Relaxed structures: Fm-3m NaI(100) on P42/mnm SnO2(100)

3 cells of NaI(100) on 4 of SnO2(100), with [001] along [001]; the film is strained by +0.4% and −0.7% in the plane and +0.3% along its normal. The learned potential PET-MAD placed the film on the substrate, for up to three pairs of terminations. DFT then relaxed up to 6 Å on each side of the interface, with the rest of the substrate held and the rest of the film rigid, and the same atoms of each slab alone.

The interface (18 I, 18 Na, 64 O and 32 Sn atoms), relaxed in r2SCAN+rVV10:
132
Lattice="-6.4097 0 0 -3.2048 -9.5039 0 0 0 51.2" pbc="T T F"
O -6.411 -7.779 6.774
O -3.206 -7.779 6.774
O -6.411 -3.027 6.774
O -3.206 -3.027 6.774
Sn -8.013 -7.183 7.809
Sn -4.808 -7.183 7.809
Sn -4.808 -2.431 7.809
Sn -1.603 -2.431 7.809
O -6.41 -6.079 8.668
O -3.205 -6.079 8.668
O -6.41 -1.327 8.668
O -3.205 -1.327 8.668
O -8.013 -8.531 9.326
O -4.809 -8.531 9.326
O -4.809 -3.779 9.326
O -1.604 -3.779 9.326
Sn -6.411 -9.499 10.21
Sn -3.206 -9.499 10.21
Sn -6.411 -4.747 10.21
Sn -3.206 -4.747 10.21
O -8.013 -5.681 11.118
O -4.809 -5.681 11.118
O -4.809 -0.93 11.118
O -1.604 -0.93 11.118
O -6.41 -8.053 11.67
O -3.205 -8.053 11.67
O -6.41 -3.301 11.67
O -3.205 -3.301 11.67
Sn -8.012 -7.128 12.582
Sn -4.807 -7.128 12.582
Sn -4.807 -2.376 12.582
Sn -1.602 -2.376 12.582
O -6.41 -6.204 13.506
O -3.205 -6.204 13.506
O -6.41 -1.452 13.506
O -3.205 -1.452 13.506
O -8.012 -8.58 14.035
O -4.807 -8.58 14.035
O -4.807 -3.828 14.035
O -1.602 -3.828 14.035
Sn -6.41 -4.752 14.958
Sn -3.205 -4.752 14.958
Sn -3.205 0 14.958
Sn 0 0 14.958
O -8.012 -5.676 15.882
O -4.807 -5.676 15.882
O -4.807 -0.923 15.882
O -1.602 -0.923 15.882
O -6.41 -8.052 16.411
O -3.205 -8.052 16.411
O -6.41 -3.3 16.411
O -3.205 -3.3 16.411
Sn -8.012 -7.128 17.334
Sn -4.807 -7.128 17.334
Sn -4.807 -2.376 17.334
Sn -1.602 -2.376 17.334
O -6.41 -6.204 18.258
O -3.205 -6.204 18.258
O -6.41 -1.452 18.258
O -3.205 -1.452 18.258
O -8.012 -8.58 18.787
O -4.807 -8.58 18.787
O -4.807 -3.828 18.787
O -1.602 -3.828 18.787
Sn -6.41 -4.752 19.71
Sn -3.205 -4.752 19.71
Sn -3.205 0 19.71
Sn 0 0 19.71
O -8.012 -5.687 20.617
O -4.807 -5.676 20.633
O -4.807 -0.93 20.613
O -1.602 -0.929 20.629
O -6.399 -8.064 21.182
O -3.215 -8.064 21.182
O -6.41 -3.311 21.176
O -3.204 -3.311 21.176
Sn -8.012 -7.129 22.075
Sn -4.807 -7.119 22.101
Sn -4.807 -2.382 22.069
Sn -1.602 -2.363 22.095
O -6.419 -6.155 22.977
O -3.195 -6.155 22.977
O -6.383 -1.401 22.963
O -3.231 -1.4 22.963
O -8.011 -8.489 23.59
O -1.602 -3.72 23.591
O -4.807 -8.42 23.69
O -4.807 -3.69 23.667
Sn -6.404 -4.801 24.486
Sn -3.21 -4.801 24.486
Sn -6.41 -0.061 24.48
Sn -3.203 -0.061 24.481
O -1.602 -0.891 25.339
O -4.807 -5.549 25.471
O -8.012 -5.33 25.551
O -4.807 -0.474 25.64
Na -4.81 -6.19 27.903
I -4.811 -3.086 27.954
Na -8.015 -9.476 28.09
I -4.811 -9.305 28.331
Na -1.606 -3.079 28.35
I -8.016 -6.332 28.445
I -8.018 -9.468 31.447
Na -4.812 -3.094 31.447
Na -4.813 -9.357 31.505
Na -8.018 -6.28 31.542
I -4.813 -6.206 31.464
I -1.608 -3.057 31.462
Na -8.018 -9.411 34.679
I -4.813 -9.411 34.679
I -8.018 -6.243 34.679
Na -4.813 -6.243 34.679
I -4.813 -3.075 34.679
Na -1.608 -3.075 34.679
I -8.018 -9.411 37.879
Na -4.813 -9.411 37.879
Na -8.018 -6.243 37.879
I -4.813 -6.243 37.879
Na -4.813 -3.075 37.879
I -1.608 -3.075 37.879
I -4.808 -9.408 41.038
I -8.012 -6.24 41.038
I -4.808 -3.072 41.038
Na -8.003 -9.404 41.104
Na -4.798 -6.236 41.104
Na -1.594 -3.068 41.104
Na -4.803 -9.405 44.141
Na -8.008 -6.237 44.141
Na -4.803 -3.069 44.141
I -8.008 -9.407 44.317
I -4.804 -6.239 44.317
I -1.599 -3.071 44.317

The strained slab of Fm-3m NaI(100) alone (18 I and 18 Na atoms), relaxed in r2SCAN+rVV10:
36
Lattice="-6.4097 0 0 -3.2048 -9.5039 0 0 0 30.24" pbc="T T F"
I -4.806 -9.414 7.082
I -8.011 -6.246 7.082
I -4.806 -3.078 7.082
Na -8.011 -9.414 7.258
Na -4.806 -6.246 7.258
Na -1.601 -3.078 7.258
Na -4.809 -9.415 10.297
Na -8.014 -6.247 10.297
Na -4.809 -3.079 10.297
I -8.014 -9.414 10.361
I -4.809 -6.246 10.361
I -1.604 -3.078 10.361
Na -8.018 -9.417 13.52
I -4.814 -9.417 13.52
I -8.018 -6.249 13.52
Na -4.814 -6.249 13.52
I -4.814 -3.081 13.52
Na -1.609 -3.081 13.52
I -8.018 -9.417 16.72
Na -4.814 -9.417 16.72
Na -8.018 -6.249 16.72
I -4.814 -6.249 16.72
Na -4.814 -3.081 16.72
I -1.609 -3.081 16.72
Na -8.004 -9.409 19.945
I -4.808 -9.414 19.879
I -8.013 -6.246 19.879
Na -4.799 -6.242 19.945
I -4.808 -3.078 19.879
Na -1.594 -3.073 19.945
Na -4.804 -9.411 22.982
Na -8.008 -6.243 22.982
Na -4.804 -3.075 22.982
I -8.009 -9.413 23.158
I -4.804 -6.245 23.158
I -1.599 -3.077 23.158
